Relaxed structures: Fd-3m PrPt2(110) on F-43m GaAs(110)

1 cell of PrPt2(110) on 2 of GaAs(110), with [1-10] along [001]; the film is strained by +2.9% and +2.9% in the plane and −2.2% along its normal. The learned potential PET-MAD placed the film on the substrate, for up to three pairs of terminations. DFT then relaxed up to 6 Å on each side of the interface, with the rest of the substrate held and the rest of the film rigid, and the same atoms of each slab alone.

The interface (24 As, 24 Ga, 10 Pr and 20 Pt atoms), relaxed in r2SCAN+rVV10:
78
Lattice="0 5.6497 0 -7.9899 0 0 0 0 50.4" pbc="T T F"
As -4.003 1.229 6.737
As -0.008 1.229 6.737
Ga -6 2.421 7.406
Ga -2.005 2.421 7.406
Ga -3.996 0.015 8.89
Ga -0.001 0.015 8.89
As -5.995 4.246 8.99
As -2 4.246 8.99
As -3.996 1.387 10.956
As -0.001 1.387 10.956
Ga -5.992 2.811 10.988
Ga -1.998 2.811 10.988
Ga -3.995 0 12.969
Ga 0 0 12.969
As -5.992 4.237 12.969
As -1.998 4.237 12.969
As -3.995 1.412 14.967
As 0 1.412 14.967
Ga -5.992 2.825 14.967
Ga -1.998 2.825 14.967
Ga -3.995 0 16.964
Ga 0 0 16.964
As -5.992 4.237 16.964
As -1.998 4.237 16.964
As -3.995 1.412 18.962
As 0 1.412 18.962
Ga -5.992 2.825 18.962
Ga -1.998 2.825 18.962
Ga -3.995 0 20.959
Ga 0 0 20.959
As -5.992 4.237 20.959
As -1.998 4.237 20.959
As -3.995 1.412 22.957
As 0 1.412 22.957
Ga -5.992 2.825 22.957
Ga -1.998 2.825 22.957
As -1.976 4.246 24.937
As -6.05 4.269 24.94
Ga -3.994 5.582 24.893
Ga -0.04 0.091 25.054
As -3.987 1.415 26.788
Ga -6.067 2.734 26.822
Ga -1.962 2.859 26.927
As -0.042 1.33 27.212
Ga -4.324 0.21 28.858
As -5.665 3.731 28.999
As -2.127 4.204 29.092
Ga -7.817 4.401 29.973
Pr -1.512 1.442 30.124
Pt -5.089 1.764 30.546
Pr -4.049 4.371 31.67
Pt -7.164 0.219 31.805
Pt -7.152 2.936 31.888
Pt -1.27 4.408 32.971
Pt -5.187 1.407 33.133
Pr -0.565 1.559 34.102
Pt -3.313 2.987 34.422
Pr -6.333 4.369 34.407
Pt -3.287 0.131 34.477
Pt -5.301 1.594 35.727
Pt -1.274 4.363 35.714
Pt -7.28 0.149 37.04
Pr -2.31 1.558 37.041
Pt -7.274 2.973 37.039
Pr -4.255 4.385 37.04
Pt -5.239 1.558 38.35
Pt -1.288 4.381 38.442
Pr -0.323 1.563 39.645
Pr -6.261 4.388 39.639
Pt -3.277 0.143 39.767
Pt -3.27 2.972 39.767
Pt -5.254 1.559 41.011
Pt -1.56 4.388 41.373
Pt -7.32 0.134 42.061
Pt -7.312 2.998 42.061
Pr -2.064 1.576 42.603
Pr -4.527 4.403 42.682
Pt -4.743 1.582 43.571

The strained slab of Fd-3m PrPt2(110) alone (10 Pr and 20 Pt atoms), relaxed in r2SCAN+rVV10:
30
Lattice="0 5.6497 0 -7.9899 0 0 0 0 26.88" pbc="T T F"
Pt -4.841 1.565 6.938
Pr -4.521 4.384 7.989
Pr -2.232 1.559 8.082
Pt -7.382 0.119 8.436
Pt -7.37 2.984 8.436
Pt -1.58 4.372 9.2
Pt -5.324 1.544 9.486
Pt -3.352 0.128 10.768
Pt -3.353 2.963 10.768
Pr -0.349 1.545 10.863
Pr -6.335 4.37 10.851
Pt -5.329 1.542 12.119
Pt -1.339 4.368 12.081
Pt -7.338 0.13 13.453
Pr -2.368 1.539 13.453
Pt -7.333 2.954 13.451
Pr -4.313 4.367 13.452
Pt -5.297 1.539 14.762
Pt -1.347 4.362 14.854
Pr -0.382 1.544 16.058
Pr -6.319 4.369 16.051
Pt -3.336 0.124 16.18
Pt -3.329 2.953 16.18
Pt -5.312 1.54 17.423
Pt -1.618 4.37 17.785
Pt -7.379 0.115 18.474
Pt -7.371 2.979 18.473
Pr -2.122 1.557 19.015
Pr -4.586 4.384 19.095
Pt -4.802 1.563 19.983

The interface (24 As, 24 Ga, 10 Pr and 20 Pt atoms), relaxed in r2SCAN+rVV10:
78
Lattice="0 5.6497 0 -7.9899 0 0 0 0 50.4" pbc="T T F"
As -4.003 1.229 7.203
As -0.008 1.229 7.203
Ga -6 2.421 7.872
Ga -2.005 2.421 7.872
Ga -3.996 0.015 9.357
Ga -0.001 0.015 9.357
As -5.995 4.246 9.456
As -2 4.246 9.456
As -3.996 1.387 11.422
As -0.001 1.387 11.422
Ga -5.992 2.811 11.454
Ga -1.998 2.811 11.454
Ga -3.995 0 13.436
Ga 0 0 13.436
As -5.992 4.237 13.436
As -1.998 4.237 13.436
As -3.995 1.412 15.433
As 0 1.412 15.433
Ga -5.992 2.825 15.433
Ga -1.998 2.825 15.433
Ga -3.995 0 17.431
Ga 0 0 17.431
As -5.992 4.237 17.431
As -1.998 4.237 17.431
As -3.995 1.412 19.428
As 0 1.412 19.428
Ga -5.992 2.825 19.428
Ga -1.998 2.825 19.428
Ga -3.995 0 21.426
Ga 0 0 21.426
As -5.992 4.237 21.426
As -1.998 4.237 21.426
As -3.995 1.412 23.423
As 0 1.412 23.423
Ga -5.992 2.825 23.423
Ga -1.998 2.825 23.423
As -5.98 4.247 25.406
As -2.005 4.218 25.417
Ga -3.976 5.648 25.413
Ga -0.011 5.633 25.426
Ga -6.067 2.763 27.331
As -0.031 1.351 27.443
Ga -1.98 2.85 27.446
As -4.003 1.387 27.454
Ga -3.918 5.304 29.19
As -5.988 4 29.429
As -1.453 4.149 29.503
Ga -7.668 0.454 29.773
Pr -3.475 2.519 31.116
Pt -6.691 2.409 31.165
Pt -2.723 5.414 31.279
Pr -5.707 5.371 32.336
Pt -0.627 1.131 32.511
Pt -0.78 3.989 32.599
Pt -2.885 0.034 33.824
Pt -6.73 2.708 33.822
Pr -2.043 2.731 34.859
Pr -7.883 5.524 35.108
Pt -4.871 1.292 35.208
Pt -4.863 4.135 35.167
Pt -6.844 2.696 36.46
Pt -2.849 5.525 36.457
Pt -0.855 1.29 37.803
Pr -3.875 2.699 37.804
Pt -0.849 4.114 37.801
Pr -5.82 5.526 37.803
Pt -6.813 2.7 39.171
Pt -2.878 5.523 39.172
Pr -1.854 2.704 40.35
Pr -7.842 5.528 40.352
Pt -4.852 1.286 40.531
Pt -4.844 4.112 40.531
Pt -6.593 2.704 42.114
Pt -3.107 5.529 42.118
Pt -0.855 1.293 42.734
Pt -0.853 4.118 42.735
Pr -3.675 2.716 43.178
Pr -6.031 5.537 43.181

The strained slab of Fd-3m PrPt2(110) alone (10 Pr and 20 Pt atoms), relaxed in r2SCAN+rVV10:
30
Lattice="0 5.6497 0 -7.9899 0 0 0 0 25.6" pbc="T T F"
Pt -2.955 5.447 6.945
Pt -6.393 2.618 7.017
Pr -3.576 2.622 7.7
Pr -5.816 5.447 8.003
Pt -0.803 1.214 8.352
Pt -0.816 4.05 8.353
Pt -6.803 2.642 9.546
Pt -2.889 5.466 9.513
Pt -4.857 1.229 10.839
Pr -1.906 2.638 10.824
Pt -4.854 4.048 10.841
Pr -7.839 5.462 10.85
Pt -6.86 2.638 12.169
Pt -2.865 5.467 12.167
Pt -0.871 1.232 13.513
Pr -3.891 2.641 13.513
Pt -0.865 4.055 13.511
Pr -5.836 5.468 13.513
Pt -6.829 2.642 14.881
Pt -2.895 5.465 14.882
Pr -1.87 2.645 16.059
Pr -7.858 5.47 16.062
Pt -4.868 1.228 16.241
Pt -4.86 4.054 16.24
Pt -6.609 2.646 17.823
Pt -3.123 5.471 17.827
Pt -0.871 1.235 18.444
Pt -0.869 4.059 18.444
Pr -3.691 2.658 18.887
Pr -6.047 5.479 18.89

The interface (24 As, 24 Ga, 10 Pr and 20 Pt atoms), relaxed in r2SCAN+rVV10:
78
Lattice="0 5.6497 0 -7.9899 0 0 0 0 50.4" pbc="T T F"
As -4.003 1.229 7.04
As -0.008 1.229 7.04
Ga -6 2.421 7.709
Ga -2.005 2.421 7.709
Ga -3.996 0.015 9.194
Ga -0.001 0.015 9.194
As -5.995 4.246 9.293
As -2 4.246 9.293
As -3.996 1.387 11.259
As -0.001 1.387 11.259
Ga -5.992 2.811 11.291
Ga -1.998 2.811 11.291
Ga -3.995 0 13.273
Ga 0 0 13.273
As -5.992 4.237 13.273
As -1.998 4.237 13.273
As -3.995 1.412 15.27
As 0 1.412 15.27
Ga -5.992 2.825 15.27
Ga -1.998 2.825 15.27
Ga -3.995 0 17.268
Ga 0 0 17.268
As -5.992 4.237 17.268
As -1.998 4.237 17.268
As -3.995 1.412 19.265
As 0 1.412 19.265
Ga -5.992 2.825 19.265
Ga -1.998 2.825 19.265
Ga -3.995 0 21.263
Ga 0 0 21.263
As -5.992 4.237 21.263
As -1.998 4.237 21.263
As -3.995 1.412 23.26
As 0 1.412 23.26
Ga -5.992 2.825 23.26
Ga -1.998 2.825 23.26
As -6.032 4.252 25.248
Ga -4 5.61 25.24
Ga -0.018 0.049 25.3
As -1.982 4.241 25.257
As -4.01 1.445 27.181
Ga -6.022 2.813 27.211
Ga -2.017 2.863 27.271
As -0.03 1.387 27.38
Ga -4.179 0.358 29.333
As -5.896 4.067 29.291
Ga -7.883 5.42 29.344
As -2.037 4.175 29.365
Pr -1.727 1.537 31.191
Pt -6.966 0.319 31.634
Pr -3.978 4.204 31.612
Pt -6.763 3.057 31.672
Pt -4.73 1.388 32.642
Pt -0.943 4.321 32.65
Pt -2.841 0.082 34.094
Pr -7.909 1.543 34.096
Pt -2.837 2.88 34.065
Pr -5.946 4.35 34.185
Pt -4.853 1.523 35.363
Pt -0.885 4.322 35.39
Pt -6.862 0.092 36.724
Pr -1.892 1.501 36.725
Pt -6.856 2.916 36.722
Pr -3.837 4.329 36.724
Pt -4.861 1.502 38.064
Pt -0.866 4.323 38.066
Pt -2.866 0.09 39.408
Pr -7.923 1.507 39.449
Pt -2.863 2.915 39.407
Pr -5.809 4.331 39.447
Pt -4.828 1.502 40.704
Pt -0.903 4.324 40.708
Pt -6.866 0.097 41.937
Pt -6.861 2.92 41.94
Pr -1.675 1.52 42.672
Pr -4.081 4.345 42.672
Pt -4.607 1.52 43.267
Pt -1.152 4.347 43.269

The strained slab of Fd-3m PrPt2(110) alone (10 Pr and 20 Pt atoms), relaxed in r2SCAN+rVV10:
30
Lattice="0 5.6497 0 -7.9899 0 0 0 0 25.6" pbc="T T F"
Pr -1.741 1.538 6.967
Pr -4.099 4.363 6.966
Pt -6.916 0.126 7.294
Pt -6.912 2.951 7.294
Pt -4.723 1.536 8.016
Pt -1.115 4.361 8.016
Pt -2.92 0.122 9.53
Pt -2.918 2.947 9.53
Pr -7.898 1.537 9.692
Pr -5.931 4.361 9.692
Pt -4.891 1.536 10.857
Pt -0.948 4.361 10.858
Pt -6.917 0.126 12.218
Pr -1.947 1.534 12.218
Pt -6.911 2.949 12.216
Pr -3.892 4.362 12.217
Pt -4.916 1.536 13.558
Pt -0.921 4.356 13.56
Pt -2.92 0.123 14.902
Pr -7.977 1.54 14.942
Pt -2.917 2.948 14.901
Pr -5.863 4.364 14.941
Pt -4.883 1.536 16.198
Pt -0.958 4.357 16.201
Pt -6.92 0.13 17.431
Pt -6.915 2.954 17.433
Pr -1.73 1.554 18.166
Pr -4.136 4.378 18.166
Pt -4.662 1.553 18.761
Pt -1.206 4.38 18.763
